Relaxed structures: P3221 SiO2(10-10) on P21 Te2O5(001)

1 cell of SiO2(10-10) on 1 of Te2O5(001), with [1-210] along [010]; the film is strained by −0.2% and −4.0% in the plane and +0.9% along its normal. The learned potential PET-MAD placed the film on the substrate, for up to three pairs of terminations. DFT then relaxed up to 6 Å on each side of the interface, with the rest of the substrate held and the rest of the film rigid, and the same atoms of each slab alone.

The interface (60 O, 15 Si and 12 Te atoms), relaxed in r2SCAN+rVV10:
87
Lattice="4.6808 0 0 0 5.3706 0 0 0 60.48" pbc="T T F"
O 1.762 0.84 7.654
Te 0.272 1.297 8.539
O 0.951 2.681 9.767
O 0.422 5.297 9.921
O 2.999 1.237 10.739
O 3.069 3.908 10.775
Te 1.829 2.623 11.451
Te 4.152 5.284 11.599
O 0.676 1.296 12.295
O 0.733 3.983 12.27
O 2.795 2.541 13.111
O 3.325 5.239 13.292
Te 2.35 1.25 14.472
O 3.993 1.565 15.308
O 1.652 2.97 15.406
Te 0.009 3.286 16.242
O 0.985 4.667 17.421
O 0.438 2.013 17.604
O 3.051 0.617 18.443
O 3.064 3.296 18.405
Te 1.836 4.66 19.074
Te 4.176 1.944 19.267
O 0.71 0.617 19.898
O 0.724 3.308 19.936
O 2.779 4.591 20.736
O 3.325 1.937 20.919
Te 2.35 3.318 22.099
O 3.993 3.634 22.935
O 1.652 5.039 23.033
Te 0.009 5.354 23.869
O 0.973 1.344 25.078
O 0.428 4.057 25.225
O 2.995 5.273 26.036
O 3.111 2.558 26.068
Te 1.834 1.308 26.737
Te 4.157 3.955 26.884
O 0.764 2.696 27.54
O 0.635 0.009 27.566
O 2.727 1.189 28.467
O 3.265 3.904 28.499
Te 2.128 5.188 29.686
O 3.705 5.052 30.781
O 1.587 1.32 30.88
O 1.005 3.705 31.865
Si 1.8 2.295 32.129
Si 4.15 4.18 32.077
O 3.326 2.811 32.299
O 4.076 5.16 33.354
O 1.315 1.637 33.519
Si 0.451 0.535 34.322
O 1.461 4.803 34.932
O 4.302 1.254 35.503
O 3.53 3.694 36.118
Si 2.028 4.232 36.321
Si 4.371 2.409 36.628
O 1.187 2.956 36.841
O 1.976 0.032 37.429
O 3.83 1.823 38.026
Si 2.9 0.634 38.603
O 3.83 4.816 39.182
O 1.974 1.238 39.775
O 1.188 3.684 40.365
Si 4.372 4.23 40.579
Si 2.03 2.409 40.887
O 3.527 2.956 41.1
O 4.316 0.032 41.688
O 1.49 1.823 42.285
Si 0.56 0.634 42.862
O 1.49 4.816 43.44
O 4.315 1.238 44.034
O 3.529 3.684 44.624
Si 2.032 4.23 44.837
Si 4.371 2.409 45.146
O 1.187 2.956 45.359
O 1.976 0.032 45.947
O 3.829 1.827 46.545
Si 2.888 0.649 47.119
O 3.807 4.833 47.723
O 1.957 1.272 48.282
O 1.19 3.733 48.922
Si 4.361 4.255 49.115
Si 2.023 2.433 49.401
O 3.523 2.973 49.634
O 4.325 0.07 50.222
O 1.467 1.841 50.799
Si 0.578 0.649 51.411
O 0.642 0.105 52.811

The strained slab of P3221 SiO2(10-10) alone (30 O and 15 Si atoms), relaxed in r2SCAN+rVV10:
45
Lattice="4.6808 0 0 0 5.3706 0 0 0 34.56" pbc="T T F"
O 2.049 0.719 6.604
O 0.672 3.212 6.625
Si 1.731 2.059 7.28
Si 4.239 3.916 7.473
O 2.94 3.111 7.654
O 4.333 5.14 8.444
O 1.09 1.924 8.823
Si 0.51 0.612 9.541
O 1.557 4.901 10.123
O 4.272 1.185 10.745
O 3.54 3.676 11.282
Si 2.045 4.235 11.503
Si 4.379 2.404 11.817
O 1.195 2.951 12.03
O 1.984 0.027 12.618
O 3.838 1.817 13.214
Si 2.908 0.628 13.791
O 3.838 4.811 14.37
O 1.983 1.233 14.963
O 1.196 3.679 15.553
Si 4.381 4.225 15.767
Si 2.039 2.404 16.075
O 3.535 2.951 16.288
O 4.324 0.027 16.876
O 1.498 1.817 17.473
Si 0.568 0.628 18.05
O 1.498 4.811 18.629
O 4.323 1.233 19.222
O 3.537 3.679 19.812
Si 2.04 4.225 20.026
Si 4.379 2.404 20.334
O 1.195 2.951 20.547
O 1.984 0.027 21.135
O 3.837 1.822 21.733
Si 2.896 0.643 22.308
O 3.815 4.828 22.911
O 1.965 1.267 23.47
O 1.199 3.728 24.11
Si 4.369 4.25 24.303
Si 2.031 2.427 24.589
O 3.531 2.967 24.822
O 4.333 0.065 25.41
O 1.475 1.836 25.987
Si 0.586 0.644 26.599
O 0.65 0.1 27.999

The interface (60 O, 15 Si and 12 Te atoms), relaxed in r2SCAN+rVV10:
87
Lattice="4.6808 0 0 0 5.3706 0 0 0 57.6" pbc="T T F"
O 1.762 0.84 6.733
Te 0.272 1.297 7.618
O 0.951 2.681 8.846
O 0.422 5.297 9
O 2.999 1.237 9.818
O 3.069 3.908 9.855
Te 1.829 2.623 10.53
Te 4.152 5.284 10.678
O 0.733 3.983 11.349
O 0.676 1.296 11.374
O 2.795 2.541 12.19
O 3.325 5.239 12.371
Te 2.35 1.25 13.551
O 3.993 1.565 14.387
O 1.652 2.97 14.485
Te 0.009 3.286 15.321
O 0.985 4.667 16.5
O 0.438 2.013 16.683
O 3.051 0.617 17.522
O 3.064 3.296 17.484
Te 1.836 4.66 18.153
Te 4.176 1.944 18.346
O 0.71 0.617 18.977
O 0.724 3.308 19.015
O 2.779 4.591 19.816
O 3.325 1.937 19.998
Te 2.35 3.318 21.178
O 3.993 3.634 22.014
O 1.652 5.039 22.112
Te 0.009 5.354 22.948
O 0.978 1.346 24.154
O 0.428 4.066 24.309
O 2.992 5.269 25.121
O 3.127 2.55 25.151
Te 1.837 1.314 25.812
Te 4.157 3.955 25.968
O 0.636 0.016 26.65
O 0.788 2.714 26.604
O 2.697 1.171 27.548
O 3.318 3.909 27.608
Te 2.038 5.159 28.719
O 1.046 1.293 29.683
O 3.487 5.279 29.928
Si 4.659 0.679 30.736
O 0.829 4.902 31.526
O 3.966 1.692 31.779
O 3.03 3.965 32.689
Si 1.5 4.421 32.902
Si 3.908 2.655 33.071
O 0.715 3.129 33.457
O 1.396 0.239 33.983
O 3.325 1.955 34.391
Si 2.388 0.856 35.091
O 3.334 5.057 35.684
O 1.512 1.51 36.274
O 0.726 3.956 36.864
Si 3.91 4.502 37.078
Si 1.568 2.68 37.386
O 3.064 3.228 37.599
O 3.853 0.303 38.187
O 1.027 2.094 38.784
Si 0.097 0.905 39.361
O 1.027 5.088 39.939
O 3.852 1.51 40.533
O 3.066 3.956 41.123
Si 1.569 4.502 41.337
Si 3.908 2.68 41.645
O 0.724 3.228 41.858
O 1.513 0.303 42.446
O 3.367 2.094 43.043
Si 2.437 0.905 43.62
O 3.367 5.088 44.198
O 1.512 1.51 44.792
O 0.726 3.956 45.382
Si 3.91 4.502 45.595
Si 1.576 2.671 45.905
O 3.069 3.231 46.133
O 3.804 0.349 46.669
O 1.089 2.004 47.287
Si 0.034 0.931 47.87
O 0.612 5.003 48.612
O 3.858 1.786 48.96
O 2.531 3.876 49.734
Si 3.807 3.028 49.913
Si 1.283 4.872 50.143
O 1.573 0.83 50.849
O 0.266 3.664 50.781

The strained slab of P3221 SiO2(10-10) alone (30 O and 15 Si atoms), relaxed in r2SCAN+rVV10:
45
Lattice="4.6808 0 0 0 5.3706 0 0 0 34.56" pbc="T T F"
O 0.251 1.51 6.584
Si 0.132 0.913 7.957
O 0.994 5.074 8.581
O 3.853 1.461 9.151
O 3.057 3.944 9.759
Si 1.551 4.475 9.967
Si 3.893 2.649 10.248
O 0.723 3.17 10.446
O 1.482 0.257 11.1
O 3.344 2.072 11.647
Si 2.423 0.888 12.248
O 3.364 5.081 12.833
O 1.513 1.508 13.425
O 0.727 3.955 14.015
Si 3.911 4.5 14.229
Si 1.569 2.679 14.537
O 3.065 3.227 14.75
O 3.854 0.302 15.338
O 1.028 2.093 15.935
Si 0.098 0.904 16.512
O 1.028 5.087 17.091
O 3.853 1.508 17.684
O 3.067 3.955 18.274
Si 1.57 4.5 18.488
Si 3.909 2.679 18.796
O 0.725 3.227 19.009
O 1.514 0.302 19.597
O 3.368 2.093 20.194
Si 2.438 0.904 20.771
O 3.368 5.087 21.349
O 1.513 1.508 21.943
O 0.727 3.955 22.533
Si 3.911 4.5 22.746
Si 1.577 2.67 23.056
O 3.07 3.23 23.284
O 3.805 0.347 23.82
O 1.09 2.003 24.438
Si 0.035 0.93 25.021
O 0.613 5.002 25.763
O 3.859 1.785 26.111
O 2.532 3.875 26.885
Si 3.808 3.027 27.064
Si 1.284 4.871 27.294
O 0.267 3.663 27.932
O 1.574 0.829 28
